Relaxed point defects in SrLaGa4 (P6/mmm)

Each is one defect in a periodic cell, named by the atoms that it adds and removes. Nearby atoms may have rearranged, and its site needn't be the most stable one. Unless it was free, the lattice is the bulk crystal's, which may come from another functional.

One interstitial H atom (Ga48HLa12Sr12), relaxed in r2SCAN with the lattice free:
73
Lattice="0 0 9.2078 12.9443 7.4734 0 -12.9443 7.4734 0" pbc="T T T"
Ga 0 2.487 2.342
Ga -4.316 2.493 2.41
Ga 4.315 2.493 2.41
Ga -4.316 4.978 2.418
Ga 0 4.983 2.403
Ga 4.315 4.978 2.418
Ga -6.474 6.224 2.422
Ga -2.164 6.221 2.41
Ga 2.163 6.221 2.41
Ga 6.473 6.224 2.422
Ga -10.783 8.712 2.403
Ga -6.475 8.718 2.419
Ga -2.16 8.711 2.419
Ga 2.159 8.711 2.419
Ga 6.474 8.718 2.419
Ga 10.782 8.712 2.403
Ga -4.315 9.96 2.415
Ga 0 9.958 2.422
Ga 4.314 9.96 2.415
Ga 0 12.45 2.418
Ga -4.311 12.451 2.419
Ga 4.31 12.451 2.419
Ga -2.153 13.693 2.41
Ga 2.152 13.693 2.41
La 0 0.039 4.601
La -2.12 3.71 4.601
La 2.119 3.71 4.601
La -8.629 7.468 4.587
La -4.318 7.47 4.595
La 0 7.47 4.587
La 4.318 7.47 4.595
La 8.628 7.468 4.587
La -6.47 11.208 4.595
La -2.158 11.202 4.595
La 2.157 11.202 4.595
La 6.469 11.208 4.595
H 0 2.487 4.93
Ga 0 2.487 6.774
Ga -4.317 4.979 6.762
Ga 0 5.017 6.808
Ga 4.316 4.979 6.762
Ga -6.475 6.225 6.765
Ga -2.165 6.227 6.783
Ga 2.164 6.227 6.783
Ga 6.475 6.225 6.765
Ga -10.753 8.695 6.808
Ga -6.472 8.716 6.769
Ga -2.159 8.714 6.769
Ga 2.158 8.714 6.769
Ga 6.471 8.716 6.769
Ga 10.753 8.695 6.808
Ga -8.624 9.964 6.783
Ga -4.315 9.96 6.775
Ga 0 9.957 6.765
Ga 4.314 9.96 6.775
Ga 8.623 9.964 6.783
Ga 0 12.449 6.762
Ga -4.314 12.45 6.769
Ga 4.313 12.45 6.769
Ga -2.157 13.689 6.783
Ga 2.157 13.689 6.783
Sr -2.182 3.746 9.186
Sr 2.181 3.746 9.186
Sr -8.624 7.465 9.206
Sr -4.325 7.476 9.198
Sr 0 7.476 9.206
Sr 4.324 7.476 9.198
Sr 8.623 7.465 9.206
Sr -6.461 11.211 9.198
Sr -2.159 11.193 9.198
Sr 2.158 11.193 9.198
Sr 6.46 11.211 9.198
Sr 0 14.914 9.186
